Relaxed surfaces of CaNb4O6 (P4/mmm)

Miller indices refer to the conventional cell with roughly a = 4.2 Å, c = 8.1 Å. A slab's termination, or an adsorbate's site, needn't be the most stable one. Unless it was free, the lattice is the bulk crystal's, which may come from another functional.

A (001) slab (4 Ca, 16 Nb and 24 O atoms), relaxed in r2SCAN with the first 16 atoms held:
44
Lattice="4.1642 0 0 0 8.3284 0 0 0 31.0261" pbc="T T F"
Nb 2.082 2.082 13.514
Nb 2.082 6.246 13.514
O 2.082 0 13.651
O 0 2.082 13.651
O 2.082 4.164 13.651
O 0 6.246 13.651
Ca 0 0 15.513
O 2.082 2.082 15.513
Ca 0 4.164 15.513
O 2.082 6.246 15.513
O 2.082 0 17.375
O 0 2.082 17.375
O 2.082 4.164 17.375
O 0 6.246 17.375
Nb 2.082 2.082 17.512
Nb 2.082 6.246 17.512
O 2.082 6.889 7.515
Ca 0 8.057 7.99
O 0 1.998 9.339
Nb 2.082 6.192 9.308
O 2.082 4.202 9.392
O 0 6.275 9.376
O 2.082 0.066 9.466
Nb 2.082 2.175 9.524
Nb 0 2.078 11.476
Nb 2.082 4.139 11.528
O 0 4.165 11.509
Nb 0 6.245 11.514
O 0 8.322 11.484
Nb 2.082 8.32 11.513
O 0 0.001 19.517
Nb 0 2.08 19.512
O 0 4.158 19.542
Nb 2.082 4.156 19.514
Nb 0 6.242 19.55
Nb 2.082 8.303 19.498
Nb 2.082 6.339 21.503
O 2.082 0.038 21.634
O 0 2.111 21.65
O 2.082 4.23 21.56
Nb 2.082 2.028 21.718
O 0 6.162 21.687
Ca 0 3.892 23.036
O 2.082 2.725 23.511

A (001) slab (2 Ca, 8 Nb and 12 O atoms), relaxed in r2SCAN with the first 11 atoms held:
22
Lattice="4.1642 0 0 0 4.1642 0 0 0 29.1638" pbc="T T F"
O 0 0 11.512
Nb 2.082 0 11.512
Nb 0 2.082 11.512
Nb 2.082 2.082 13.514
O 2.082 0 13.651
O 0 2.082 13.651
Ca 0 0 15.513
O 2.082 2.082 15.513
O 2.082 0 17.375
O 0 2.082 17.375
Nb 2.082 2.082 17.512
O 2.082 2.082 7.477
Ca 0 0 7.956
O 2.082 0 9.345
O 0 2.082 9.345
Nb 2.082 2.082 9.429
O 0 0 19.48
Nb 2.082 0 19.548
Nb 0 2.082 19.548
Nb 2.082 2.082 21.5
O 2.082 0 21.602
O 0 2.082 21.602
